Relaxed surfaces of CdHg5S6 (P31m)

Miller indices refer to the conventional cell with roughly a = 7.2 Å, c = 6.9 Å. A slab's termination, or an adsorbate's site, needn't be the most stable one. Unless it was free, the lattice is the bulk crystal's, which may come from another functional.

A (21-30) slab (5 Cd, 25 Hg and 30 S atoms), relaxed in r2SCAN with the first 24 atoms held:
60
Lattice="6.8306 0 0 0 19.1932 0 0 0 26.2509" pbc="T T F"
Hg 0.011 2.742 11.148
S 4.264 2.742 11.148
S 0.845 9.125 11.142
Hg 3.418 9.137 11.147
S 0.845 5.039 11.929
Hg 3.418 5.029 11.937
Hg 0.011 17.822 11.939
S 4.264 17.822 11.939
S 0.845 0.917 12.746
Hg 3.418 0.914 12.733
Cd 0.003 13.709 12.731
S 4.283 13.709 12.731
Hg 0.011 9.597 13.522
S 4.264 9.597 13.522
S 0.845 15.979 13.517
Hg 3.418 15.992 13.521
Hg 0.011 5.484 14.314
S 4.264 5.484 14.314
S 0.845 11.894 14.303
Hg 3.418 11.883 14.312
Cd 0.003 1.371 15.105
S 4.283 1.371 15.105
S 0.845 7.772 15.121
Hg 3.418 7.769 15.108
S 4.092 3.772 7.059
Hg 5.883 5.141 7.643
Hg 2.511 5.334 7.825
S 4.223 19.057 7.86
S 0.677 6.786 8.076
Cd 6.532 0.2 8.61
S 4.156 14.953 8.614
S 0.788 2.42 8.724
Hg 3.212 1.799 9.004
Hg 6.458 15.223 9.333
S 4.141 10.862 9.418
Hg 3.574 17.23 9.5
S 0.896 17.376 9.546
Hg 6.445 11.109 10.134
S 4.129 6.798 10.233
Hg 3.547 13.152 10.298
S 0.879 13.26 10.368
Cd 6.607 6.897 10.584
Hg 3.102 3.569 15.513
S 4.291 16.391 15.915
Hg 0.096 16.609 15.945
S 0.689 3.7 16.02
Hg 3.049 18.521 16.119
S 4.283 12.242 16.716
Hg 0.062 12.56 16.689
S 0.756 18.88 16.817
Hg 3.01 14.325 16.953
Cd 6.723 8.632 17.319
S 4.262 8.074 17.526
S 0.739 14.798 17.618
Hg 2.964 10.113 17.753
S 4.104 3.769 18.199
S 0.732 10.732 18.371
Hg 5.909 5.228 18.478
Hg 2.494 5.441 18.545
S 0.689 6.81 19.154

A (11-20) slab (3 Cd, 15 Hg and 18 S atoms), relaxed in r2SCAN with the first 12 atoms held:
36
Lattice="6.8306 0 0 0 12.5649 0 0 0 22.8593" pbc="T T F"
Cd 0.003 0 10.817
S 4.283 0 10.817
Hg 0.011 4.188 10.817
S 4.264 4.188 10.817
Hg 0.011 8.377 10.817
S 4.264 8.377 10.817
S 0.845 2.08 12.018
Hg 3.418 2.092 12.025
S 0.845 6.282 12.042
Hg 3.418 6.282 12.029
S 0.845 10.485 12.018
Hg 3.418 10.473 12.025
S 4.119 2.093 7.03
S 4.174 6.282 7.034
S 4.119 10.472 7.03
Hg 6.427 2.083 7.765
Cd 6.498 6.282 7.776
Hg 6.427 10.482 7.765
Hg 3.531 0 8.322
Hg 3.549 4.205 8.306
Hg 3.549 8.36 8.306
S 0.864 0 8.41
S 0.874 4.18 8.38
S 0.874 8.385 8.38
Hg 0.137 2.111 14.54
S 4.296 2.093 14.457
Cd 0.029 6.282 14.485
S 4.275 6.282 14.469
Hg 0.137 10.454 14.54
S 4.296 10.472 14.457
Hg 3.027 0 15.082
Hg 3.011 4.16 15.078
Hg 3.011 8.405 15.078
S 0.714 0 15.806
S 0.704 4.223 15.793
S 0.704 8.341 15.793
